Relaxed crystal structures

YNiB4 (I4/mmm), relaxed in r2SCAN:
{"group": "I4/mmm", "cell": {"a": 7.511, "c": 8.508}, "sites": [["Y", "4d", 0, 0.5, 0.25], ["Y", "4e", 0, 0, 0.2962], ["Ni", "8i", 0.2274, 0, 0], ["B", "16l", 0.2237, 0.3881, 0], ["B", "16m", 0.233, 0.233, 0.1524]]}

YCrB4 (Pbam), relaxed in r2SCAN:
{"group": "Pbam", "cell": {"a": 5.942, "b": 11.489, "c": 3.458}, "sites": [["Y", "4g", 0.1239, 0.1512, 0], ["Cr", "4g", 0.1262, 0.4173, 0], ["B", "4h", 0.2821, 0.3155, 0.5], ["B", "4h", 0.3623, 0.4678, 0.5], ["B", "4h", 0.387, 0.0465, 0.5], ["B", "4h", 0.4749, 0.191, 0.5]]}

YVB4 (Pbam), relaxed in r2SCAN:
{"group": "Pbam", "cell": {"a": 6.004, "b": 11.62, "c": 3.439}, "sites": [["Y", "4g", 0.1239, 0.1515, 0], ["V", "4g", 0.1266, 0.4174, 0], ["B", "4h", 0.2854, 0.3147, 0.5], ["B", "4h", 0.3636, 0.4675, 0.5], ["B", "4h", 0.3856, 0.0473, 0.5], ["B", "4h", 0.4767, 0.1918, 0.5]]}

YAlB4 (Pbam), relaxed in r2SCAN:
{"group": "Pbam", "cell": {"a": 5.953, "b": 11.533, "c": 3.565}, "sites": [["Y", "4g", 0.1285, 0.1502, 0], ["Al", "4g", 0.1372, 0.4103, 0], ["B", "4h", 0.289, 0.3129, 0.5], ["B", "4h", 0.366, 0.4692, 0.5], ["B", "4h", 0.3869, 0.0467, 0.5], ["B", "4h", 0.4734, 0.1922, 0.5]]}

YTiB4 (Pbam), relaxed in r2SCAN:
{"group": "Pbam", "cell": {"a": 6.057, "b": 11.744, "c": 3.575}, "sites": [["Y", "4g", 0.1264, 0.152, 0], ["Ti", "4g", 0.1313, 0.4147, 0], ["B", "4h", 0.2937, 0.3142, 0.5], ["B", "4h", 0.3674, 0.4677, 0.5], ["B", "4h", 0.3861, 0.0472, 0.5], ["B", "4h", 0.4802, 0.1934, 0.5]]}

YTiB4 (P6/mmm), relaxed in r2SCAN:
{"group": "P6/mmm", "cell": {"a": 3.132, "c": 7.179}, "sites": [["Y", "1a", 0, 0, 0], ["Ti", "1b", 0, 0, 0.5], ["B", "4h", "1/3", "2/3", 0.2804]]}

YBeB4 (Pbam), relaxed in r2SCAN:
{"group": "Pbam", "cell": {"a": 5.888, "b": 11.392, "c": 3.381}, "sites": [["Y", "4g", 0.1257, 0.1506, 0], ["Be", "4g", 0.1324, 0.413, 0], ["B", "4h", 0.2841, 0.3147, 0.5], ["B", "4h", 0.3625, 0.468, 0.5], ["B", "4h", 0.3887, 0.0457, 0.5], ["B", "4h", 0.474, 0.1908, 0.5]]}

YMoB4 (Pbam), relaxed in r2SCAN:
{"group": "Pbam", "cell": {"a": 6.024, "b": 11.638, "c": 3.623}, "sites": [["Y", "4g", 0.1272, 0.1496, 0], ["Mo", "4g", 0.1285, 0.417, 0], ["B", "4h", 0.286, 0.3142, 0.5], ["B", "4h", 0.3661, 0.4681, 0.5], ["B", "4h", 0.3862, 0.0473, 0.5], ["B", "4h", 0.476, 0.1932, 0.5]]}

YTiB4 (P6/mmm), relaxed in r2SCAN:
{"group": "P6/mmm", "cell": {"a": 3.139, "c": 14.305}, "sites": [["Y", "2e", 0, 0, 0.1378], ["Ti", "2e", 0, 0, 0.3894], ["B", "2c", "1/3", "2/3", 0], ["B", "4h", "1/3", "2/3", 0.2785], ["B", "2d", "1/3", "2/3", 0.5]]}

YTiB4 (Immm), relaxed in r2SCAN:
{"group": "Immm", "cell": {"a": 3.158, "b": 5.478, "c": 7.179}, "sites": [["Y", "2a", 0, 0, 0], ["Ti", "2c", 0.5, 0.5, 0], ["B", "8l", 0, 0.3347, 0.2465]]}
